Relaxed point defects in MgNbFe4 (F-43m)

Each is one defect in a periodic cell, named by the atoms that it adds and removes. Nearby atoms may have rearranged, and its site needn't be the most stable one. Unless it was free, the lattice is the bulk crystal's, which may come from another functional.

One Mg vacancy (Fe32Mg7Nb8, net moment 61.4 μB), relaxed in r2SCAN:
47
Lattice="6.8689 0 -6.8689 -6.8689 -6.8689 0 0 6.8689 -6.8689" pbc="T T T"
Nb 1.72 1.696 -12.085
Nb 5.173 5.149 -12.085
Fe 0.776 -0.775 -11.271
Fe 4.298 2.571 -11.172
Fe 2.583 4.286 -11.178
Mg 3.428 0.011 -10.32
Mg 0.029 3.447 -10.294
Mg 6.858 3.442 -10.32
Mg 3.422 6.841 -10.294
Fe -0.9 -0.826 -9.476
Fe 0.827 0.9 -9.476
Fe 2.582 2.569 -9.45
Fe 4.3 4.287 -9.45
Nb 1.692 -1.691 -8.627
Nb -1.734 1.735 -8.551
Nb 5.198 1.671 -8.56
Nb 1.701 5.168 -8.558
Fe 0.851 -4.311 -7.75
Fe 4.312 -0.851 -7.75
Fe -0.868 -2.584 -7.735
Fe -2.582 -0.878 -7.739
Fe -4.308 0.859 -7.734
Fe 2.585 0.869 -7.735
Fe 0.879 2.582 -7.739
Fe -0.859 4.308 -7.734
Mg -3.403 -3.466 -6.855
Mg 3.419 -3.418 -6.891
Mg -0.003 0.003 -6.876
Fe 0.036 6.833 -6.933
Fe -0.768 -4.412 -5.972
Fe 0.863 -2.574 -6.01
Fe -4.306 -0.863 -6.019
Fe 2.575 -0.862 -6.01
Fe 4.413 0.769 -5.972
Fe -2.577 0.865 -6.013
Fe -0.865 2.578 -6.013
Fe 0.863 4.307 -6.019
Nb -1.702 -1.727 -5.144
Nb 1.728 1.702 -5.144
Fe -4.3 -2.569 -4.309
Fe 0.871 -0.871 -4.3
Fe -0.864 0.865 -4.306
Fe -2.523 -4.345 -4.235
Fe -4.304 -4.303 -2.592
Fe -2.565 -2.565 -2.592
Fe -0.85 -0.856 -2.568
Fe 0.857 0.85 -2.568

One Nb vacancy (Fe32Mg8Nb7, net moment 62.6 μB), relaxed in r2SCAN:
47
Lattice="6.8689 0 -6.8689 -6.8689 -6.8689 0 0 6.8689 -6.8689" pbc="T T T"
Mg 0.046 0.046 -13.692
Mg 3.389 3.389 -13.692
Nb 5.152 5.152 -12.034
Fe 0.854 -0.884 -11.158
Fe -0.884 0.854 -11.158
Fe 4.318 2.58 -11.158
Fe 2.58 4.318 -11.158
Mg 3.389 0.046 -10.349
Mg 0.046 3.389 -10.349
Fe -0.864 -0.864 -9.439
Fe 0.854 0.854 -9.419
Fe 2.58 2.58 -9.419
Fe 4.299 4.299 -9.439
Nb 1.73 -1.717 -8.586
Nb -1.717 1.73 -8.586
Nb 5.152 1.704 -8.586
Nb 1.704 5.152 -8.586
Fe 0.854 -4.289 -7.753
Fe -4.289 0.854 -7.753
Fe -0.864 -2.57 -7.733
Fe -2.57 -0.864 -7.733
Fe 4.301 -0.866 -7.735
Fe 2.577 0.857 -7.734
Fe 0.857 2.577 -7.734
Fe -0.866 4.301 -7.735
Mg 0.003 0.003 -6.866
Mg 3.431 3.431 -6.866
Fe -0.884 -4.289 -6.015
Fe 0.854 -2.551 -6.015
Fe -4.289 -0.884 -6.015
Fe 2.577 -0.865 -6.012
Fe -2.551 0.854 -6.015
Fe 4.299 0.857 -6.012
Fe -0.865 2.577 -6.012
Fe 0.857 4.299 -6.012
Nb 1.717 1.717 -5.152
Nb -1.717 -1.717 -5.139
Fe -2.569 -4.292 -4.292
Fe -4.292 -2.569 -4.292
Fe 0.857 -0.865 -4.292
Fe -0.865 0.857 -4.292
Mg 3.431 0.003 -3.438
Mg 0.003 3.431 -3.438
Fe -4.292 -4.292 -2.569
Fe -2.568 -2.568 -2.568
Fe -0.866 -0.866 -2.568
Fe 0.857 0.857 -2.569

One Fe vacancy (Fe31Mg8Nb8, net moment 57.2 μB), relaxed in r2SCAN:
47
Lattice="6.8689 0 -6.8689 -6.8689 -6.8689 0 0 6.8689 -6.8689" pbc="T T T"
Mg 0.01 0.01 -13.728
Nb 5.159 5.159 -12.06
Nb 1.734 1.734 -12.004
Fe 0.865 -0.873 -11.165
Fe -0.873 0.865 -11.165
Fe 4.336 2.599 -11.139
Fe 2.599 4.336 -11.139
Fe -0.915 -0.915 -9.521
Fe 0.853 0.853 -9.443
Fe 2.599 2.599 -9.402
Nb 1.706 -1.738 -8.607
Nb -1.738 1.706 -8.607
Nb 5.159 1.678 -8.579
Nb 1.678 5.159 -8.579
Fe -0.915 -2.652 -7.784
Fe -2.652 -0.915 -7.784
Fe 0.865 -4.296 -7.742
Fe 4.293 -0.868 -7.737
Fe -4.296 0.865 -7.742
Fe 2.559 0.851 -7.737
Fe 0.851 2.559 -7.737
Fe -0.868 4.293 -7.737
Mg -0.033 -0.033 -6.902
Mg 3.408 3.408 -6.856
Fe -0.873 -4.296 -6.003
Fe 0.853 -2.574 -6.016
Fe -4.296 -0.873 -6.003
Fe 2.559 -0.868 -6.018
Fe -2.574 0.853 -6.016
Fe 4.294 0.853 -6.016
Fe -0.868 2.559 -6.018
Fe 0.853 4.294 -6.016
Nb -1.738 -1.738 -5.162
Nb 1.701 1.701 -5.168
Fe -2.582 -4.302 -4.302
Fe -4.302 -2.582 -4.302
Fe 0.851 -0.868 -4.309
Fe -0.868 0.851 -4.309
Mg 3.408 0.013 -3.461
Mg 0.013 3.408 -3.461
Mg -0.004 -3.435 -3.435
Mg -3.435 -0.004 -3.435
Fe -4.302 -4.302 -2.582
Fe -2.574 -2.574 -2.574
Fe -0.868 -0.868 -2.576
Fe 0.853 0.853 -2.575
Mg -3.435 -3.435 -0.004
